Relaxed point defects in BaTi4O9 (Pmmn)

Each is one defect in a periodic cell, named by the atoms that it adds and removes. Nearby atoms may have rearranged, and its site needn't be the most stable one. Unless it was free, the lattice is the bulk crystal's, which may come from another functional.

One interstitial As atom (AsBa8O72Ti32, charge +4, atomic moments summing to 0.8 μB), loosely relaxed in r2SCAN:
113
Lattice="-7.5711 0 6.3231 7.5711 0 6.3231 0 14.571 0" pbc="T T T"
O 0.919 10.92 1.004
Ba 0.932 3.802 1.307
O -0.953 8.716 1.523
O -0.969 13.105 1.545
Ti 0.929 9.132 1.577
Ti 0.945 12.634 1.576
Ti -0.964 0.525 1.861
Ti -0.949 6.736 1.965
O 0.898 0.162 2.194
O 0.942 7.14 2.222
O -0.945 2.229 2.802
O 2.784 2.212 2.851
O -0.937 5.087 2.932
O 2.813 5.129 2.925
O -2.841 9.469 3.432
O 0.94 9.485 3.432
O -2.839 12.323 3.53
O 0.914 12.384 3.47
O -4.73 7.435 4.131
O -0.95 7.436 4.131
O 2.838 7.468 4.129
Ti -2.838 13.988 4.133
O 2.835 14.426 4.062
O -4.717 14.468 4.078
O -0.961 14.467 4.075
Ti -2.841 7.819 4.405
Ti 0.942 7.831 4.407
Ti 4.734 7.869 4.383
Ti 0.904 13.986 4.433
Ti 4.731 14.05 4.446
Ti -4.878 1.96 4.609
Ti -0.806 1.961 4.605
O 4.731 1.473 4.706
O -2.841 1.53 4.827
O 0.966 1.467 4.794
Ti 2.864 1.945 4.768
Ti -4.732 5.431 4.79
Ti -0.946 5.431 4.79
Ti 2.842 5.479 4.784
O -2.839 5.825 4.833
O 4.734 5.879 4.814
O 0.95 5.857 4.852
Ba -4.776 10.759 5.001
Ba -0.901 10.759 4.998
Ba 2.822 10.84 4.989
O 2.87 3.663 5.322
O -4.799 3.625 5.358
O -0.888 3.624 5.351
O -6.621 8.69 5.943
O -2.84 8.688 5.943
O 0.938 8.69 5.943
O 4.733 8.715 5.925
O -6.61 13.22 5.996
O 0.936 13.221 5.995
O 4.73 13.227 5.982
O -2.84 13.786 6.053
As -2.838 0.928 6.55
O -4.663 1.145 6.649
O -1.015 1.142 6.645
O 2.89 1.31 6.632
O 6.57 1.307 6.625
O -4.721 5.897 6.745
O -0.957 5.898 6.743
O 2.845 5.875 6.745
O 6.62 5.88 6.743
O -2.838 10.999 7.223
O 0.972 10.919 7.329
O 4.731 10.911 7.333
Ba 0.934 3.801 7.627
Ba 4.745 3.778 7.64
Ba -2.828 3.972 7.836
O 2.844 8.715 7.844
O -4.732 8.761 7.842
O -0.948 8.76 7.843
Ti 4.731 12.627 7.826
Ti 0.964 9.131 7.901
Ti 4.733 9.103 7.9
Ti -2.838 9.172 7.875
Ti 0.953 12.634 7.899
O -4.734 13.098 7.922
O -0.942 13.095 7.92
O 2.862 13.106 7.871
Ti -2.839 12.656 7.961
Ti 2.857 0.526 8.191
Ti 2.836 6.736 8.288
Ti -4.744 6.788 8.272
Ti -0.939 6.785 8.27
O -2.838 0.231 8.414
O 0.996 0.161 8.519
Ti -4.878 0.501 8.46
Ti -0.798 0.497 8.455
O 0.947 7.14 8.545
O 4.73 7.121 8.549
O -2.84 7.165 8.539
O 4.732 0.136 8.577
O 2.837 2.233 9.128
O -0.891 2.207 9.169
O -0.918 5.129 9.25
O 2.83 5.085 9.253
O -2.839 9.532 9.729
O 0.953 9.485 9.756
O -2.84 12.419 9.789
O 0.979 12.384 9.793
O -0.944 14.425 10.382
O -0.944 7.467 10.451
Ti 0.948 7.831 10.731
Ti 0.989 13.985 10.759
O 0.924 1.465 11.117
Ti -0.974 1.944 11.083
Ti -0.945 5.477 11.108
O 0.947 5.858 11.175
Ba -0.928 10.843 11.309
O -0.974 3.661 11.642
